Relaxed surfaces of N3H12MgZn4In2F15 (C2)

Miller indices refer to the conventional cell with roughly a = 10.0 Å, b = 5.8 Å, c = 12.3 Å, beta = 105.8°. A slab's termination, or an adsorbate's site, needn't be the most stable one. Unless it was free, the lattice is the bulk crystal's, which may come from another functional.

A (11-1) slab (45 F, 36 H, 6 In, 3 Mg, 9 N and 12 Zn atoms), relaxed in r2SCAN with the first 55 atoms held:
111
Lattice="5.79 0 0 -0.0033 12.2974 0 0 0 29.8579" pbc="T T F"
Zn 5.762 0.67 11.639
N 2.928 6.835 11.662
F 0.044 6.916 11.669
H 2.338 6.086 12.034
H 0.44 10.25 11.995
F 1.487 2.004 12.075
F 4.353 2.051 12.127
H 0.167 8.624 12.295
H 3.512 7.197 12.421
Zn 2.918 3.419 12.568
N 0.013 9.577 12.636
F 2.969 9.589 12.672
H 4.794 9.74 12.693
F 1.507 4.834 13.038
F 4.415 4.752 13.08
In 2.88 0.009 13.549
F 5.753 0.039 13.61
Zn 0.018 6.191 13.583
H 0.438 9.691 13.56
H 5.374 3.406 13.878
F 4.321 7.532 14.031
F 1.482 7.534 14.145
H 5.621 1.774 14.19
N 0 2.728 14.521
F 2.837 2.761 14.525
H 1.011 2.875 14.58
Mg 2.92 8.889 14.566
F 1.455 10.215 14.993
F 4.374 10.192 15.093
H 5.368 2.858 15.444
In 2.899 5.441 15.476
F 0.052 5.455 15.476
Zn 0.021 11.581 15.531
H 0.622 7.838 15.733
F 4.296 0.627 16.027
F 1.412 0.69 16.007
H 5.237 8.948 16.11
Zn 2.866 2.034 16.464
N 0.033 8.199 16.487
F 2.939 8.279 16.494
H 3.335 11.614 16.82
F 4.382 3.368 16.901
H 5.233 7.449 16.859
F 1.458 3.415 16.952
H 3.062 9.988 17.12
H 0.617 8.56 17.246
Zn 0.022 4.783 17.394
N 2.907 10.94 17.461
F 0.074 10.953 17.497
H 1.899 11.104 17.518
F 1.52 6.115 17.905
F 4.402 6.198 17.863
In 5.775 1.373 18.374
Zn 2.912 7.555 18.408
H 3.332 11.054 18.386
H 3.142 8.328 6.729
H 1.715 8.247 7.666
N 2.747 8.411 7.658
F 2.822 3.574 7.815
F 0.074 8.399 7.972
H 2.902 9.375 8.035
H 3.223 7.746 8.277
H 2.791 2.077 8.617
In 5.601 10.697 8.735
F 3.018 10.806 8.785
H 2.78 0.367 8.894
Zn 2.822 4.997 8.96
F 1.401 6.24 9.16
F 4.222 6.357 9.187
N 2.989 1.297 9.276
H 3.995 1.325 9.517
Mg 0.021 7.526 9.735
F 5.706 1.501 9.838
H 2.443 1.422 10.13
F 4.497 8.99 10.195
F 1.523 8.815 10.272
In 5.768 3.721 10.599
F 3.028 4.04 10.666
Zn 2.906 10.232 10.724
H 3.54 6.485 10.928
F 1.374 11.543 11.144
F 4.318 11.631 11.141
H 2.346 7.585 11.272
F 2.878 1.43 18.37
H 2.776 3.204 18.831
H 2.393 4.836 18.875
F 1.385 8.849 18.878
F 4.365 8.875 19.056
F 5.711 4.064 19.297
N 2.889 4.075 19.353
H 3.89 4.288 19.407
Mg 0.029 10.357 19.448
F 1.508 11.619 19.915
F 4.267 11.57 19.863
Zn 2.876 0.723 20.242
H 2.497 3.935 20.288
F 2.89 6.766 20.279
In 0.032 7.258 20.504
H 3.3 9.297 20.74
F 4.32 1.921 20.858
F 1.414 1.952 20.852
Zn 5.777 3.294 21.152
F 0.152 9.501 21.187
H 1.882 9.669 21.548
N 2.887 9.445 21.665
F 1.493 4.497 21.789
F 4.429 4.502 21.908
Zn 2.958 5.729 22
H 3.394 10.209 22.099
H 2.979 8.566 22.245
F 3.006 7.228 23.063

A (100) slab (45 F, 36 H, 6 In, 3 Mg, 9 N and 12 Zn atoms), relaxed in r2SCAN with the first 53 atoms held:
111
Lattice="5.7897 0 0 0 12.2959 0 0 0 29.7287" pbc="T T F"
F 4.36 3.424 11.437
H 2.782 9.146 11.639
Zn 5.785 2.067 11.944
F 5.779 8.177 11.946
H 5.42 5.577 11.996
H 3.954 8.033 12.031
N 2.944 8.195 11.98
F 4.325 0.666 12.389
F 1.43 0.696 12.514
N 0.049 5.463 12.922
H 1.059 5.624 12.872
H 2.526 8.08 12.907
F 2.885 5.481 12.957
Zn 2.89 11.591 12.959
H 5.677 4.512 13.264
F 1.465 10.233 13.466
F 4.379 10.254 13.486
H 5.408 6.14 13.557
In 2.885 2.72 13.884
F 0.014 2.81 13.857
Zn 0.043 8.843 13.886
H 0.59 0.346 14.102
F 4.422 7.442 14.369
F 1.56 7.525 14.361
H 5.206 11.538 14.502
N 0.001 0 14.864
F 2.918 0 14.864
Mg 2.949 6.148 14.864
H 5.206 0.758 15.227
F 1.56 4.77 15.368
F 4.422 4.854 15.36
H 0.59 11.95 15.626
Zn 0.043 3.452 15.843
In 2.885 9.576 15.845
F 0.014 9.486 15.872
F 4.379 2.042 16.243
H 5.408 6.156 16.171
F 1.465 2.063 16.262
H 5.677 7.784 16.465
Zn 2.89 0.705 16.77
H 2.526 4.215 16.822
N 0.049 6.833 16.806
F 2.885 6.815 16.772
H 1.059 6.672 16.857
F 1.43 11.6 17.215
F 4.325 11.63 17.34
N 2.944 4.101 17.748
H 3.954 4.263 17.698
H 5.42 6.719 17.733
F 5.779 4.119 17.783
Zn 5.785 10.229 17.785
H 2.782 3.15 18.09
F 4.36 8.872 18.292
H 2.517 6.731 7.005
F 4.795 1.708 7.628
N 2.923 6.706 7.933
H 3.953 6.885 7.925
F 5.597 6.678 8.228
Zn 5.625 0.247 8.378
H 2.803 5.757 8.351
F 4.186 11.259 8.363
H 2.439 7.391 8.526
F 1.482 11.587 8.516
H 3.532 1.802 8.925
In 5.54 4.258 8.881
F 3.131 4.316 9.085
Zn 2.863 10.144 9.199
F 1.478 8.786 9.349
H 2.369 0.688 9.392
F 4.272 8.789 9.598
N 2.922 1.494 9.702
H 2.309 2.254 10.016
Mg 5.78 7.527 9.978
F 0.034 1.126 10.154
H 3.5 1.222 10.501
F 1.54 6.283 10.517
F 4.504 6.094 10.612
Zn 2.901 4.824 11.012
F 2.82 10.899 11.058
In 5.77 10.915 11.196
H 2.51 7.515 11.341
F 1.481 3.37 11.364
H 2.51 4.781 18.388
F 1.481 8.926 18.365
In 5.77 1.381 18.532
F 2.82 1.397 18.671
Zn 2.901 7.472 18.717
F 4.504 6.202 19.117
F 1.54 6.013 19.212
H 3.5 11.074 19.228
F 0.034 11.17 19.574
H 2.309 10.042 19.712
Mg 5.78 4.769 19.75
N 2.922 10.802 20.027
F 4.272 3.507 20.13
H 2.369 11.608 20.337
F 1.478 3.51 20.38
Zn 2.863 2.152 20.529
F 3.131 7.98 20.644
In 5.54 8.038 20.847
H 3.532 10.494 20.804
F 1.482 0.709 21.213
H 2.439 4.905 21.203
F 4.186 1.037 21.365
H 2.803 6.539 21.378
Zn 5.625 12.049 21.351
F 5.597 5.618 21.501
H 3.953 5.411 21.804
N 2.923 5.59 21.796
F 4.795 10.587 22.101
H 2.517 5.565 22.724

A (001) slab (15 F, 12 H, 2 In, 1 Mg, 3 N and 4 Zn atoms), relaxed in r2SCAN with the first 13 atoms held:
37
Lattice="5.7897 0 0 -2.8949 5.0143 0 0 0 26.1077" pbc="T T F"
In 2.885 1.682 11.887
F -1.43 4.229 11.9
F 1.484 4.242 11.874
F 0.014 1.732 11.966
Zn -2.851 5.01 13.123
H -0.112 2.765 13.443
H -0.369 4.275 14.123
F 1.56 0.811 14.263
F 4.422 0.841 14.341
F 2.885 3.324 14.291
N 0.049 3.353 14.265
H 1.059 3.445 14.407
H -0.382 2.925 15.089
In -0.149 2.935 6.739
F 1.637 1.671 7.064
F 4.468 1.05 7.307
Zn 2.942 1.567 8.444
H 5.304 0.223 8.58
H -2.261 4.219 9.373
N 0.028 0.028 9.454
F -1.472 2.643 9.462
F 0.028 4.956 9.522
F 1.469 2.443 9.642
H 0.598 0.852 9.671
H 2.269 4.873 10.222
Zn 0.005 3.362 10.741
Mg 2.96 1.677 15.421
H 5.421 0.484 16.193
F -1.387 2.529 16.451
F 1.664 2.599 16.597
F 2.9 0.011 16.744
H 1.111 0.119 16.857
N 0.097 0.095 17.017
H 2.689 4.134 17.102
Zn 0.084 3.275 17.524
H -0.114 0.691 17.847
F -0.048 2.085 18.886

A (201) slab (45 F, 36 H, 6 In, 3 Mg, 9 N and 12 Zn atoms), relaxed in r2SCAN with the first 37 atoms held:
111
Lattice="5.7897 0 0 -2.8949 14.4852 0 0 0 25.4957" pbc="T T F"
F 1.43 4.344 11.271
Zn 2.89 5.814 11.318
F -1.411 7.249 11.267
F 1.465 7.263 11.292
Mg 2.949 11.58 11.334
F -1.368 12.966 11.298
F 1.56 13.047 11.319
Zn 0.043 14.448 11.31
F 1.484 1.426 11.402
F 4.36 1.413 11.377
Zn -0.005 2.861 11.351
F 4.325 4.331 11.398
Zn 0.043 8.713 11.359
F 1.56 10.114 11.35
F -1.368 10.195 11.371
H 2.526 9.106 12.536
H -0.382 11.152 12.569
H 2.311 2.298 12.789
H 3.485 3.472 12.78
In 5.78 0 13.401
F 0.023 2.892 13.383
N 2.896 2.892 13.383
In -0.01 5.783 13.365
F 2.909 5.877 13.369
H 2.782 7.679 13.377
F -0.01 8.695 13.41
N 2.944 8.69 13.372
H 3.954 8.858 13.378
H 1.059 11.41 13.387
N 0.049 11.579 13.394
F 2.885 11.574 13.356
H -0.112 12.59 13.388
F 0.014 14.392 13.396
H 3.485 2.312 13.986
H 2.311 3.485 13.977
H 2.513 9.116 14.196
H -0.369 11.163 14.229
F 1.554 10.379 7.033
F 1.492 1.368 7.137
F 4.359 1.397 7.144
F 1.454 4.234 7.062
F 3.847 7.037 7.111
F -1.421 10.192 7.059
F 4.463 4.165 7.227
F 1.027 7.441 7.15
F -1.301 13.011 7.177
F 1.555 13.169 7.197
Mg 2.949 0.016 7.32
Zn 0.059 2.717 7.292
Zn 2.912 5.431 7.276
Zn 0.108 9.067 7.275
Zn 2.975 11.716 7.339
H 0.346 6.507 8.417
H -0.274 11.942 8.357
H 2.533 14.149 8.362
H -0.571 5.144 8.639
In 2.938 8.474 8.87
N -0.023 5.854 9.131
F 0.029 2.783 9.32
F 2.841 5.663 9.286
F -0.134 8.846 9.269
N 0.053 11.604 9.266
H 1.07 11.714 9.33
F 2.904 11.656 9.327
H -1.87 14.264 9.296
N -2.872 14.458 9.263
F -0.018 14.476 9.279
H -0.113 0.98 9.368
In 2.898 2.852 9.389
H -0.175 10.611 9.385
H 0.744 5.407 9.635
H -0.598 6.357 9.814
H -0.408 12.13 10.015
H 2.448 13.962 10.027
F 4.246 1.527 15.365
Zn 0.029 2.905 15.417
F 1.486 4.318 15.368
F 4.317 4.329 15.42
Mg 0.065 8.645 15.413
F 1.508 10.093 15.431
F -1.275 10.195 15.438
Zn 2.906 11.582 15.39
F 1.362 1.343 15.528
Zn 2.947 5.818 15.48
F -1.284 7.178 15.453
F 1.559 7.342 15.477
F -1.34 12.947 15.535
F 1.516 13.034 15.451
Zn 0.021 14.426 15.471
H -0.239 6.053 16.711
H 2.537 8.27 16.722
H 0.408 0.288 16.778
F 3.12 0.222 17.432
In 3.137 2.747 17.441
F -0.254 2.902 17.392
F 2.809 5.878 17.445
F -0.1 8.796 17.376
In -0.185 11.321 17.421
F 3.108 11.482 17.397
H 4.016 8.575 17.493
N 2.983 8.699 17.546
H 4.737 0.009 17.59
H -0.043 4.619 17.56
N 0.164 5.635 17.557
H 1.21 5.776 17.559
H 2.785 9.711 17.565
H 3.049 13.31 17.568
N 2.877 14.327 17.601
H -0.278 6.087 18.349
H 0.414 0.255 18.42
H 2.606 8.223 18.356

A (11-2) slab (45 F, 36 H, 6 In, 3 Mg, 9 N and 12 Zn atoms), relaxed in r2SCAN with the first 37 atoms held:
111
Lattice="5.79 0 0 2.8914 14.4882 0 0 0 25.5119" pbc="T T F"
H 3.338 3.335 11.307
H 2.479 9.104 11.265
H 5.24 0.585 11.524
H 3.517 13.901 11.539
N 0.036 0.005 12.13
F 2.942 0.082 12.109
H 3.065 1.902 12.131
N 2.911 2.914 12.135
H 1.902 3.086 12.134
F 2.858 5.84 12.134
In 5.775 5.791 12.087
H 2.726 7.67 12.104
N 2.895 8.679 12.098
F 5.732 8.712 12.09
H 3.906 8.837 12.104
F 2.946 11.568 12.09
In 5.794 11.555 12.094
F 5.867 2.937 12.165
H 0.62 0.598 12.725
H 8.128 13.909 12.73
H 2.473 9.109 12.925
H 3.336 3.329 12.969
F 1.429 1.45 14.132
F 4.353 4.301 14.144
F 7.277 10.075 14.129
Zn 2.917 11.573 14.122
F 7.296 13.064 14.093
Zn 2.916 0.037 14.155
F 4.38 1.491 14.238
Mg 5.818 2.908 14.184
F 1.482 4.312 14.246
Zn 2.919 5.768 14.197
F 7.191 7.2 14.218
F 4.307 7.252 14.177
Zn 5.761 8.672 14.161
F 4.353 10.136 14.161
F 4.415 13 14.161
H 0.42 0.397 7.129
H 5.398 6.085 7.082
H 6.185 11.198 7.152
H 5.638 4.637 7.93
N 5.819 5.656 7.898
H 6.852 5.804 7.911
H 4.793 0.082 8
In 2.577 8.507 7.987
F 6.056 8.597 8.043
H 4.742 11.533 7.977
N 5.776 11.66 7.957
H 5.981 12.676 7.962
H 3.101 13.405 7.957
N 2.924 14.437 7.951
In 3.147 2.769 8.131
F 5.54 2.918 8.133
F 2.719 5.931 8.074
F 3.076 11.784 8.082
F 5.995 14.432 8.143
H 5.401 6.111 8.72
H 0.479 0.381 8.768
H 6.191 11.23 8.791
F 1.502 1.408 9.967
F 4.167 4.214 10.032
F 4.462 7.083 10.008
F 1.566 7.369 10.049
Zn 5.738 8.687 9.995
F 4.341 10.108 10.019
F 7.276 10.146 9.966
F 4.33 1.454 10.1
Zn 5.854 2.852 10.112
F 1.36 4.381 10.088
Zn 2.851 5.786 10.054
Zn 2.937 11.635 10.065
F 7.263 13.043 10.14
Mg 5.854 14.443 10.117
F 4.414 13.086 10.175
H 6.266 6.293 15.493
H 5.305 12.05 15.488
H 3.537 2.277 15.713
H 2.336 3.42 15.661
H 5.911 4.792 16.141
In 2.864 8.604 16.109
H 6.821 11.703 16.103
F 2.878 0.099 16.173
F 5.828 3.059 16.169
F 2.939 5.882 16.234
H 4.788 6.009 16.223
F 5.694 8.725 16.201
F 2.834 11.481 16.231
N 2.984 2.928 16.281
N 5.787 5.805 16.254
H 5.591 10.599 16.284
N 5.811 11.599 16.263
H 3.601 3.596 16.742
H 2.463 2.437 17.022
In 3.691 14.461 17.038
H 6.172 6.1 17.157
H 5.56 12.038 17.158
Zn 6.963 14.323 17.947
F 1.418 1.726 18.188
Zn 5.792 3.12 18.195
Mg 2.854 5.806 18.207
Zn 5.681 8.524 18.223
Zn 2.754 11.063 18.206
F 4.313 4.46 18.259
F 7.154 7.149 18.288
F 5.255 13.454 18.314
F 1.447 4.466 18.399
F 4.23 7.229 18.404
F 4.339 10.064 18.418
F 4.459 1.647 18.525
F 7.038 9.907 18.474
F 7.891 12.722 18.813
